Computed properties of In3As2 (R-3m)

In3As2 was derived from Sc3N2 (R-3m; itself a constructed crystal) by replacing N by As, then replacing Sc by In.

r2SCAN: meta-GGA DFT, gave the structure
HSE06: hybrid DFT, relaxed for itself
PBEsol: plane-wave DFT, relaxed for itself

Computing times, on virtual CPUs of a shared AMD EPYC server
Method | k-points | One run
r2SCAN | 12×12×12 | 1.7 min on 1 CPU
PBEsol | 12×12×12 | 56 s on 1 CPU
r2SCAN+D3(BJ)+SOC | 12×12×12 | 1.7 min on 2 CPUs
HSE06 | 10×10×10 | 55 s on 12 CPUs
HSE12s | 10×10×10 | 68 s on 12 CPUs
One run is the wall time to compute the 5-atom cell from scratch, at fixed geometry with those k-points, plus any analysis of its bands, orbitals and charges, which differs between methods.

HSE06 tends to make a metal's bands too wide and its moments too large, so a GGA is often nearer to measurement. The density of states is a broadened average over interpolated bands, and can be 20% or more from the value at the Fermi level itself.

The crystal is trigonal (R-3m). Its primitive cell in JSON:
{"lattice_angstrom": [[-2.0268, 3.5105, 0.0], [2.0268, 3.5105, 0.0], [2.0268, -1.1702, -8.5411]], "species": ["As", "As", "In", "In", "In"], "fractional": [[0.2043, 0.3978, 0.8065], [0.7957, 0.6022, 0.1935], [0.0, 0.0, 0.0], [0.5808, 0.2096, 0.3711], [0.4192, 0.7904, 0.6289]]}

At 0 K, r2SCAN finds no imaginary vibration at the zone centre, though the machine-learned potential PET-OMat-S finds a vibration that is very soft or unstable.

Formation energy (eV/atom): r2SCAN gives −0.179, HSE06 gives −0.121, PBEsol gives −0.078
Volume per atom (Å³): r2SCAN gives 24.31, HSE06 gives 24.33, PBEsol gives 23.77
Bulk modulus (GPa): PBEsol gives 58
Density of states at E_F (states/eV per atom): r2SCAN gives 0.29, HSE06 gives 0.23, PBEsol gives 0.35
Shear modulus (GPa): PBEsol gives 26

It has no band gap in r2SCAN, and the states at the Fermi level are mainly As p, In p and In s. It has none in HSE06 or HSE12s either. The machine-learned potential PET-OMat-S disagrees on the shear modulus, giving 9 GPa.